Relaxed structures from a DFT study of gaseous InMe(OSiH3); name: methyl(siloxo)indium

They can include metastable forms and fragments. An ion may have rearranged or come apart. Learned potentials proposed many of the starting structures.

The neutral form of InMe(OSiH3) (1 C, 6 H, 1 In, 1 O and 1 Si atoms, doublet), relaxed in ωB97X-D3(BJ):
10
pbc="F F F"
In -0.973 0.073 -0.893
C -0.002 1.668 -2.045
H 0.084 2.531 -1.382
H 0.991 1.303 -2.313
H -0.578 1.918 -2.933
Si 0.095 -1.498 1.913
O 0.178 -0.459 0.669
H -1.142 -2.332 1.857
H 0.087 -0.777 3.215
H 1.259 -2.426 1.912

The cation of InMe(OSiH3) (1 C, 6 H, 1 In, 1 O and 1 Si atoms, charge +1, singlet), relaxed in ωB97X-D3(BJ):
10
pbc="F F F"
In 0.737 0.015 0.239
C 2.614 0.895 0.33
H 2.527 1.823 0.894
H 2.947 1.091 -0.689
H 3.287 0.198 0.83
Si -2.493 -0.806 -0.344
O -0.91 -0.866 0.225
H -3.374 -0.683 0.833
H -2.605 0.384 -1.22
H -2.728 -2.05 -1.098

The anion of InMe(OSiH3) (1 C, 6 H, 1 In, 1 O and 1 Si atoms, charge -1, singlet), relaxed in ωB97X-D3(BJ):
10
pbc="F F F"
In -1.672 -0.433 -1.484
C 0.291 0.72 -1.632
H 0.427 1.143 -2.636
H 1.147 0.065 -1.418
H 0.32 1.543 -0.906
Si -0.135 -0.611 1.572
O -1.343 -0.959 0.595
H 1.208 -1.132 1.139
H -0.328 -1.191 2.951
H 0.086 0.856 1.819
